Relaxed structures: P-3m1 NiTe2(0001) on Fd-3m HfMo2(111)

7 cells of NiTe2(0001) on 4 of HfMo2(111), with [41-50] along [10-1]; the film is strained by +4.6% and +4.6% in the plane and −6.4% along its normal. The learned potential PET-MAD placed the film on the substrate, for up to three pairs of terminations. DFT then relaxed up to 6 Å on each side of the interface, with the rest of the substrate held and the rest of the film rigid, and the same atoms of each slab alone.

The interface (24 Hf, 48 Mo, 21 Ni and 42 Te atoms), relaxed in r2SCAN+rVV10:
135
Lattice="10.6565 0 0 -5.3282 9.2288 0 0 0 40.32" pbc="T T F"
Mo -0.001 0.01 6.989
Mo 5.328 0.01 6.989
Mo -2.665 4.624 6.989
Mo 2.663 4.624 6.989
Hf 0.005 3.092 7.449
Hf 5.333 3.092 7.449
Hf -2.659 7.706 7.449
Hf 2.669 7.706 7.449
Mo 1.351 0.783 8.916
Mo 3.988 0.783 8.919
Mo 6.68 0.783 8.916
Mo 9.316 0.783 8.919
Mo 2.669 3.063 8.916
Mo 7.997 3.063 8.916
Mo -1.313 5.397 8.916
Mo 1.324 5.397 8.919
Mo 4.016 5.397 8.916
Mo 6.652 5.397 8.919
Mo 0.005 7.678 8.916
Mo 5.333 7.678 8.916
Hf 0.003 3.08 10.559
Hf 5.331 3.08 10.559
Hf -2.661 7.695 10.559
Hf 2.667 7.695 10.559
Mo 2.667 1.539 11.08
Mo 7.995 1.539 11.08
Mo 0.003 6.153 11.08
Mo 5.331 6.153 11.08
Hf 0.001 0.003 11.641
Hf 5.33 0.003 11.641
Hf -2.663 4.617 11.641
Hf 2.665 4.617 11.641
Mo 2.664 0 13.255
Mo 7.992 0 13.255
Mo -1.332 2.307 13.255
Mo 1.332 2.307 13.255
Mo 3.996 2.307 13.255
Mo 6.66 2.307 13.255
Mo 0 4.614 13.255
Mo 5.328 4.614 13.255
Mo -3.996 6.922 13.255
Mo -1.332 6.922 13.255
Mo 1.332 6.922 13.255
Mo 3.996 6.922 13.255
Hf 0.011 0.002 14.907
Hf 5.327 0.002 14.905
Hf -2.66 4.608 14.868
Hf 2.673 4.609 14.877
Mo 5.342 3.074 15.447
Mo -2.661 7.683 15.431
Mo 2.674 7.683 15.389
Mo 0.011 3.072 15.45
Hf 2.681 1.528 15.945
Hf 7.995 1.543 16.015
Hf 0.015 6.141 15.982
Hf 5.348 6.147 16.013
Mo 3.986 8.449 17.548
Mo 0.045 1.522 17.591
Mo 5.323 1.461 17.633
Mo -1.359 3.87 17.59
Mo 1.459 3.87 17.552
Mo 3.993 3.853 17.567
Mo 6.734 3.872 17.581
Mo -2.632 6.081 17.558
Mo 2.685 6.163 17.625
Mo -1.35 8.487 17.584
Mo 1.376 8.457 17.572
Mo -3.998 8.504 17.654
Hf 2.715 1.59 19.022
Hf 0.043 6.183 19.189
Hf 8.014 1.623 19.306
Hf 5.366 6.149 19.27
Te 0.081 3.281 19.906
Te 5.421 3.204 19.95
Te 4.86 8.977 20.035
Te -2.646 7.123 20.058
Te 0.447 8.956 20.089
Te 2.711 5.726 20.319
Ni -2.739 5.099 21.698
Te 2.653 1.285 21.826
Ni 4.497 7.265 21.892
Ni 7.114 0.591 22.016
Te 8.506 2.621 22.236
Ni 0.995 6.072 22.151
Ni 4.101 3.235 22.309
Ni 0.384 2.052 22.381
Te 5.643 5.242 22.756
Te -1.227 6.529 23.137
Te 2.445 7.791 23.233
Te 1.795 3.985 23.32
Te -4.817 8.896 23.372
Te 5.271 1.28 23.471
Ni -2.154 8.98 23.683
Te 2.731 1.095 25.973
Te 6.537 2.414 25.973
Te -0.314 3.732 25.973
Te 3.492 5.051 25.973
Te -3.359 6.369 25.973
Te 0.447 7.687 25.973
Te 4.253 9.006 25.973
Ni 7.296 0.218 27.198
Ni 0.445 1.537 27.198
Ni 4.251 2.855 27.198
Ni 8.057 4.173 27.198
Ni 1.207 5.492 27.198
Ni 5.013 6.81 27.198
Ni -1.838 8.129 27.198
Te 5.013 0.657 28.419
Te 8.819 1.976 28.419
Te 1.969 3.294 28.419
Te 5.775 4.612 28.419
Te -1.076 5.931 28.419
Te 2.73 7.249 28.419
Te -4.121 8.568 28.419
Te 2.74 1.097 31.004
Te 6.545 2.415 31.004
Te -0.305 3.734 31.004
Te 3.501 5.052 31.004
Te -3.35 6.371 31.004
Te 0.456 7.689 31.004
Te 4.262 9.007 31.004
Ni 7.304 0.214 32.203
Ni 0.453 1.532 32.203
Ni 4.259 2.851 32.203
Ni 8.065 4.169 32.203
Ni 1.214 5.487 32.203
Ni 5.02 6.806 32.203
Ni -1.83 8.124 32.203
Te 5.019 0.655 33.436
Te 8.824 1.974 33.436
Te 1.974 3.292 33.436
Te 5.78 4.611 33.436
Te -1.071 5.929 33.436
Te 2.735 7.247 33.436
Te -4.116 8.566 33.436

The strained slab of P-3m1 NiTe2(0001) alone (21 Ni and 42 Te atoms), relaxed in r2SCAN+rVV10:
63
Lattice="10.6565 0 0 -5.3282 9.2288 0 0 0 25.6" pbc="T T F"
Te 9.622 0.23 6.553
Te 2.772 1.549 6.553
Te 6.577 2.867 6.553
Te -0.273 4.186 6.553
Te 3.533 5.504 6.553
Te -3.318 6.822 6.553
Te 0.488 8.141 6.553
Ni 7.34 0.663 7.795
Ni 0.489 1.982 7.795
Ni 4.295 3.3 7.795
Ni -2.556 4.618 7.795
Ni 1.25 5.937 7.795
Ni 5.056 7.255 7.795
Ni -1.795 8.573 7.795
Te 5.045 1.093 9.034
Te 8.851 2.412 9.035
Te 2.001 3.73 9.035
Te 5.807 5.048 9.035
Te -1.044 6.367 9.035
Te 2.762 7.685 9.034
Te -4.089 9.004 9.034
Te 9.641 0.239 11.571
Te 2.791 1.558 11.571
Te 6.597 2.876 11.571
Te -0.254 4.194 11.571
Te 3.552 5.513 11.571
Te -3.299 6.831 11.571
Te 0.507 8.149 11.571
Ni 7.356 0.68 12.797
Ni 0.505 1.999 12.797
Ni 4.311 3.317 12.797
Ni -2.539 4.635 12.797
Ni 1.267 5.954 12.797
Ni 5.073 7.272 12.797
Ni -1.778 8.591 12.797
Te 5.074 1.119 14.018
Te 8.879 2.438 14.018
Te 2.029 3.756 14.018
Te 5.835 5.075 14.018
Te -1.016 6.393 14.018
Te 2.79 7.711 14.018
Te -4.061 9.03 14.018
Te 9.65 0.241 16.603
Te 2.8 1.559 16.603
Te 6.605 2.877 16.603
Te -0.245 4.196 16.603
Te 3.561 5.514 16.603
Te -3.29 6.833 16.603
Te 0.516 8.151 16.603
Ni 7.364 0.676 17.802
Ni 0.513 1.994 17.802
Ni 4.319 3.313 17.802
Ni -2.532 4.631 17.802
Ni 1.274 5.949 17.802
Ni 5.08 7.268 17.802
Ni -1.77 8.586 17.802
Te 5.078 1.117 19.035
Te 8.884 2.436 19.035
Te 2.034 3.754 19.035
Te 5.84 5.073 19.035
Te -1.011 6.391 19.035
Te 2.795 7.709 19.035
Te -4.056 9.028 19.035

The interface (24 Hf, 48 Mo, 21 Ni and 42 Te atoms), relaxed in r2SCAN+rVV10:
135
Lattice="10.6565 0 0 -5.3282 9.2288 0 0 0 40.32" pbc="T T F"
Mo 1.289 0.737 7.365
Mo 4.044 0.738 7.364
Mo 6.617 0.737 7.365
Mo 9.372 0.738 7.364
Mo 2.661 3.127 7.374
Mo 7.989 3.127 7.374
Mo -1.375 5.351 7.365
Mo 1.38 5.352 7.364
Mo 3.953 5.351 7.365
Mo 6.708 5.352 7.364
Mo -0.003 7.741 7.374
Mo 5.325 7.741 7.374
Hf 0 3.077 8.839
Hf 5.328 3.077 8.839
Hf -2.665 7.692 8.839
Hf 2.664 7.692 8.839
Mo 2.664 1.537 9.42
Mo 7.992 1.537 9.42
Mo 0 6.152 9.42
Mo 5.328 6.152 9.42
Hf 5.326 0 9.958
Hf 10.654 0 9.958
Hf 2.662 4.615 9.958
Hf 7.99 4.615 9.958
Mo -1.331 2.306 11.559
Mo 1.331 2.306 11.559
Mo 3.998 2.306 11.559
Mo 6.66 2.306 11.559
Mo -0.001 4.61 11.557
Mo 5.327 4.61 11.557
Mo -3.995 6.921 11.559
Mo -1.333 6.92 11.559
Mo 1.334 6.921 11.559
Mo 3.996 6.92 11.559
Mo -2.666 9.224 11.557
Mo 2.663 9.224 11.557
Hf 0 0 13.176
Hf 5.328 0 13.176
Hf -2.664 4.614 13.176
Hf 2.664 4.614 13.176
Mo 0.012 3.066 13.72
Mo 5.322 3.067 13.725
Mo -2.666 7.702 13.72
Mo 2.668 7.691 13.732
Hf 2.671 1.535 14.3
Hf 8.008 1.522 14.268
Hf 5.313 6.146 14.255
Hf 0.01 6.175 14.255
Mo 6.665 3.814 15.839
Mo -1.303 3.85 15.832
Mo -2.671 6.16 15.838
Mo 5.339 1.49 15.926
Mo 0.045 1.557 15.932
Mo 4.001 3.798 15.941
Mo 1.381 3.873 15.897
Mo 2.661 6.144 15.929
Mo -4.03 8.47 15.915
Mo -1.356 8.468 15.948
Mo 1.34 8.473 15.941
Mo 4.014 8.454 15.926
Hf 8.093 1.511 17.424
Hf 5.282 6.078 17.363
Hf -0.008 6.237 17.38
Hf 2.682 1.529 17.554
Mo -2.63 4.571 17.936
Mo 0.01 0.11 18.195
Mo 2.747 4.601 18.213
Mo -0.053 9.179 18.238
Hf 0.001 3.3 18.409
Hf 5.542 3.003 18.458
Hf -2.833 7.495 18.451
Hf 2.669 7.69 18.537
Te 5.221 7.253 20
Te 0.956 5.672 20.102
Te 7.047 0.943 20.173
Te -1.793 9.129 20.387
Te 3.725 3.421 20.543
Te 0.322 1.63 20.557
Te 7.844 4.729 20.553
Ni 0.251 8.515 21.738
Ni 6.19 3.059 21.756
Ni -0.626 4.265 21.816
Ni 3.053 5.532 21.766
Ni -3.597 6.817 21.83
Ni 9.37 0.392 22.001
Ni 2.482 1.643 21.965
Te 2.474 7.802 22.834
Te -1.211 6.653 22.857
Te 8.484 2.564 23.003
Te 5.315 5.211 22.969
Te -4.326 8.93 23.091
Te 4.817 1.33 23.158
Te 1.536 3.787 23.158
Te 6.993 0.81 25.59
Te 0.143 2.129 25.59
Te 3.949 3.447 25.59
Te 7.755 4.766 25.59
Te 0.904 6.084 25.59
Te 4.71 7.402 25.59
Te -2.141 8.721 25.59
Ni 9.274 0.37 26.815
Ni 2.424 1.689 26.815
Ni 6.23 3.007 26.815
Ni -0.621 4.325 26.815
Ni 3.185 5.644 26.815
Ni -3.665 6.962 26.815
Ni 0.14 8.28 26.815
Te 4.708 1.25 28.036
Te 8.514 2.568 28.036
Te 1.664 3.886 28.036
Te 5.47 5.205 28.036
Te -1.381 6.523 28.036
Te 2.425 7.842 28.036
Te -4.426 9.16 28.036
Te 6.996 0.819 30.621
Te 0.146 2.137 30.621
Te 3.952 3.455 30.621
Te 7.758 4.774 30.621
Te 0.907 6.092 30.621
Te 4.713 7.411 30.621
Te -2.138 8.729 30.621
Ni 9.282 0.375 31.82
Ni 2.432 1.693 31.82
Ni 6.237 3.011 31.82
Ni -0.613 4.33 31.82
Ni 3.193 5.648 31.82
Ni -3.658 6.967 31.82
Ni 0.148 8.285 31.82
Te 4.713 1.253 33.053
Te 8.518 2.571 33.053
Te 1.668 3.89 33.053
Te 5.474 5.208 33.053
Te -1.377 6.527 33.053
Te 2.429 7.845 33.053
Te -4.422 9.164 33.053

The interface (24 Hf, 48 Mo, 21 Ni and 42 Te atoms), relaxed in r2SCAN+rVV10:
135
Lattice="10.6565 0 0 -5.3282 9.2288 0 0 0 40.32" pbc="T T F"
Hf 2.669 1.548 7.235
Hf 7.997 1.548 7.235
Hf 0.005 6.162 7.235
Hf 5.333 6.162 7.235
Mo 0.009 0.002 7.651
Mo 5.337 0.002 7.651
Mo -2.655 4.616 7.651
Mo 2.673 4.616 7.651
Hf 0.009 3.083 8.168
Hf 5.337 3.083 8.168
Hf -2.655 7.697 8.168
Hf 2.673 7.697 8.168
Mo 1.337 0.77 9.767
Mo 4.001 0.77 9.771
Mo 6.665 0.77 9.767
Mo 9.329 0.77 9.771
Mo 2.668 3.074 9.77
Mo 7.996 3.074 9.77
Mo -1.327 5.384 9.767
Mo 1.337 5.385 9.771
Mo 4.001 5.384 9.767
Mo 6.665 5.385 9.771
Mo 0.004 7.688 9.77
Mo 5.332 7.688 9.77
Hf 0.003 3.079 11.396
Hf 5.331 3.079 11.396
Hf -2.662 7.694 11.396
Hf 2.667 7.694 11.396
Mo 2.664 1.537 11.919
Mo 7.993 1.537 11.919
Mo 0 6.151 11.919
Mo 5.329 6.151 11.919
Hf 0 0 12.462
Hf 5.328 0 12.462
Hf -2.664 4.614 12.462
Hf 2.664 4.614 12.462
Mo 2.662 0.003 14.097
Mo 7.991 0.001 14.097
Mo 1.332 2.308 14.09
Mo 3.994 2.309 14.095
Mo 6.66 2.311 14.095
Mo 9.323 2.306 14.093
Mo -0.003 4.619 14.107
Mo 5.33 4.621 14.098
Mo -3.993 6.927 14.099
Mo -1.332 6.922 14.111
Mo 1.326 6.926 14.11
Mo 4.003 6.921 14.098
Hf 5.318 0.021 15.735
Hf 2.67 4.622 15.733
Hf 7.984 4.612 15.741
Hf 10.653 0.001 15.758
Mo -0.012 3.094 16.277
Mo 5.325 3.087 16.29
Mo -2.649 7.704 16.298
Mo 2.657 7.675 16.284
Hf 2.683 1.526 16.747
Hf 7.989 1.564 16.753
Hf 5.313 6.149 16.766
Hf 0.003 6.166 16.875
Mo 1.432 3.83 18.324
Mo -2.685 6.039 18.349
Mo 1.249 8.559 18.332
Mo -0.018 1.468 18.367
Mo 4.014 8.455 18.45
Mo 5.364 1.605 18.545
Mo 3.987 3.839 18.505
Mo -1.33 3.933 18.512
Mo 6.628 3.889 18.508
Mo 2.66 6.131 18.487
Mo -3.991 8.469 18.457
Mo -1.258 8.477 18.495
Te 2.846 1.533 19.748
Te 7.956 1.797 19.748
Te 5.198 6.025 19.785
Te -2.16 6.883 20.843
Te -0.017 0.094 20.909
Te 0.631 4.145 20.858
Te 1.585 7.855 20.897
Ni 5.35 3.205 21
Ni 8.335 0.453 22.042
Ni 1.441 1.971 22.025
Ni -1.506 4.631 22.013
Ni 6.235 7.186 22.046
Ni 2.217 5.772 22.068
Ni -0.651 8.424 22.084
Te 5.974 1.24 22.727
Te 3.32 3.619 22.717
Te 6.75 4.738 22.729
Te -1.011 2.358 23.212
Te 3.946 7.301 23.252
Te -2.883 9.145 23.262
Te -0.01 6.281 23.451
Te 0.046 0.131 25.727
Te 3.852 1.449 25.727
Te 7.658 2.768 25.727
Te 0.807 4.086 25.727
Te 4.613 5.405 25.727
Te -2.237 6.723 25.727
Te 1.569 8.041 25.727
Ni 8.417 0.572 26.952
Ni 1.567 1.891 26.952
Ni 5.373 3.209 26.952
Ni -1.478 4.527 26.952
Ni 2.328 5.846 26.952
Ni 6.134 7.164 26.952
Ni -0.717 8.482 26.952
Te 6.135 1.011 28.173
Te -0.716 2.33 28.173
Te 3.09 3.648 28.173
Te 6.896 4.966 28.173
Te 0.045 6.285 28.173
Te 3.851 7.603 28.173
Te -2.999 8.921 28.173
Te 0.055 0.132 30.758
Te 3.861 1.451 30.758
Te 7.667 2.769 30.758
Te 0.816 4.088 30.758
Te 4.622 5.406 30.758
Te -2.229 6.724 30.758
Te 1.577 8.043 30.758
Ni 8.425 0.568 31.957
Ni 1.574 1.886 31.957
Ni 5.38 3.204 31.957
Ni -1.47 4.523 31.957
Ni 2.335 5.841 31.957
Ni 6.141 7.16 31.957
Ni -0.709 8.478 31.957
Te 6.14 1.009 33.19
Te -0.711 2.328 33.19
Te 3.095 3.646 33.19
Te 6.901 4.964 33.19
Te 0.05 6.283 33.19
Te 3.856 7.601 33.19
Te -2.994 8.92 33.19
